Relaxed surfaces of Mg7Hf2Ni2 (Cmmm)

Miller indices refer to the conventional cell with roughly a = 4.0 Å, b = 34.2 Å, c = 3.2 Å. A slab's termination, or an adsorbate's site, needn't be the most stable one. Unless it was free, the lattice is the bulk crystal's, which may come from another functional.

A (010) slab (4 Hf, 14 Mg and 4 Ni atoms), relaxed in RPBE:
22
Lattice="3.3684 0 0 0 8.1178 0 0 0 31.9092" pbc="T T F"
Mg 0 0.003 7.536
Mg 1.684 2.245 8.983
Mg 1.684 5.885 8.996
Mg 0 0.009 10.735
Mg 0 4.056 10.965
Mg 1.684 1.959 12.559
Mg 1.684 6.163 12.552
Hf 0 0.005 14.624
Hf 0 4.056 14.583
Ni 1.684 2.033 15.188
Ni 1.684 6.085 15.175
Ni 1.684 0.004 16.734
Ni 1.684 4.055 16.721
Hf 0 2.032 17.326
Hf 0 6.083 17.285
Mg 1.684 4.129 19.35
Mg 1.684 8.043 19.357
Mg 0 2.032 20.944
Mg 0 6.079 21.174
Mg 1.684 0.204 22.913
Mg 1.684 3.843 22.926
Mg 0 6.085 24.373

A (010) slab with H added as an adsorbate (1 H, 8 Hf, 28 Mg and 8 Ni atoms), relaxed in RPBE with the first 22 atoms held:
45
Lattice="6.7367 0 0 0 8.1178 0 0 0 31.9092" pbc="T T F"
Mg 0 0.003 6.286
Mg 3.368 0.003 6.286
Mg 1.684 2.245 7.733
Mg 5.053 2.245 7.733
Mg 1.684 5.885 7.746
Mg 5.053 5.885 7.746
Mg 0 0.009 9.485
Mg 3.368 0.009 9.485
Mg 0 4.056 9.715
Mg 3.368 4.056 9.715
Mg 1.684 1.959 11.309
Mg 5.053 1.959 11.309
Mg 1.684 6.163 11.302
Mg 5.053 6.163 11.302
Hf 0 4.056 13.333
Hf 3.368 4.056 13.333
Hf 0 0.005 13.374
Hf 3.368 0.005 13.374
Ni 1.684 2.033 13.938
Ni 5.053 2.033 13.938
Ni 1.684 6.085 13.925
Ni 5.053 6.085 13.925
Ni 1.684 0.006 15.485
Ni 5.053 0.004 15.486
Ni 1.684 4.051 15.472
Ni 5.053 4.055 15.474
Hf 0.006 6.084 16.003
Hf 3.362 6.084 16.003
Hf 3.371 2.033 16.072
Hf 6.734 2.033 16.072
Mg 1.684 4.164 18.11
Mg 5.053 4.197 18.124
Mg 1.684 8.01 18.114
Mg 5.053 7.975 18.13
Mg 3.406 2.03 19.63
Mg 6.699 2.03 19.63
Mg 0.012 6.082 20.02
Mg 3.357 6.082 20.02
Mg 1.684 0.283 21.54
Mg 1.684 3.771 21.548
Mg 5.053 0.214 21.696
Mg 5.053 3.843 21.698
Mg 0.038 6.091 23.169
Mg 3.331 6.091 23.169
H 1.684 6.104 24.149

A (010) slab with H added as an adsorbate (1 H, 8 Hf, 28 Mg and 8 Ni atoms), relaxed in RPBE with the first 22 atoms held:
45
Lattice="6.7367 0 0 0 8.1178 0 0 0 31.9092" pbc="T T F"
Mg 0 0.003 6.286
Mg 3.368 0.003 6.286
Mg 1.684 2.245 7.733
Mg 5.053 2.245 7.733
Mg 1.684 5.885 7.746
Mg 5.053 5.885 7.746
Mg 0 0.009 9.485
Mg 3.368 0.009 9.485
Mg 0 4.056 9.715
Mg 3.368 4.056 9.715
Mg 1.684 1.959 11.309
Mg 5.053 1.959 11.309
Mg 1.684 6.163 11.302
Mg 5.053 6.163 11.302
Hf 0 4.056 13.333
Hf 3.368 4.056 13.333
Hf 0 0.005 13.374
Hf 3.368 0.005 13.374
Ni 1.684 2.033 13.938
Ni 5.053 2.033 13.938
Ni 1.684 6.085 13.925
Ni 5.053 6.085 13.925
Ni 1.684 0.006 15.492
Ni 5.053 0.003 15.486
Ni 1.684 4.057 15.462
Ni 5.053 4.056 15.476
Hf 0.005 6.086 16.023
Hf 3.364 6.086 16.023
Hf 0 2.035 16.068
Hf 3.368 2.035 16.068
Mg 1.684 4.143 18.087
Mg 5.053 4.143 18.112
Mg 1.684 8.038 18.121
Mg 5.053 8.036 18.121
Mg 0.008 2.043 19.69
Mg 3.361 2.043 19.69
Mg 0.006 6.087 19.941
Mg 3.363 6.087 19.941
Mg 1.684 0.212 21.633
Mg 1.684 3.895 21.65
Mg 5.053 3.871 21.589
Mg 5.053 0.228 21.66
Mg 3.408 6.076 23.082
Mg 6.697 6.076 23.082
H 1.684 5.049 23.418

A (010) slab with H added as an adsorbate (1 H, 8 Hf, 28 Mg and 8 Ni atoms), relaxed in RPBE with the first 22 atoms held:
45
Lattice="6.7367 0 0 0 8.1178 0 0 0 31.9092" pbc="T T F"
Mg 0 0.003 6.286
Mg 3.368 0.003 6.286
Mg 1.684 2.245 7.733
Mg 5.053 2.245 7.733
Mg 1.684 5.885 7.746
Mg 5.053 5.885 7.746
Mg 0 0.009 9.485
Mg 3.368 0.009 9.485
Mg 0 4.056 9.715
Mg 3.368 4.056 9.715
Mg 1.684 1.959 11.309
Mg 5.053 1.959 11.309
Mg 1.684 6.163 11.302
Mg 5.053 6.163 11.302
Hf 0 4.056 13.333
Hf 3.368 4.056 13.333
Hf 0 0.005 13.374
Hf 3.368 0.005 13.374
Ni 1.684 2.033 13.938
Ni 5.053 2.033 13.938
Ni 1.684 6.085 13.925
Ni 5.053 6.085 13.925
Ni 1.679 0.001 15.484
Ni 5.057 0.001 15.484
Ni 1.693 4.058 15.472
Ni 5.044 4.058 15.472
Hf 0 2.038 16.047
Hf 0 6.08 16.035
Hf 3.368 6.09 16.035
Hf 3.368 2.027 16.062
Mg 1.695 4.137 18.106
Mg 5.042 4.137 18.106
Mg 1.689 8.037 18.112
Mg 5.047 8.037 18.112
Mg 0 2.034 19.626
Mg 3.368 2.028 19.667
Mg 0 6.083 19.921
Mg 3.368 6.087 19.914
Mg 1.674 0.242 21.633
Mg 5.063 0.242 21.633
H 0 2.041 21.649
Mg 1.676 3.821 21.634
Mg 5.06 3.821 21.634
Mg 0 6.095 23.102
Mg 3.368 6.096 23.105
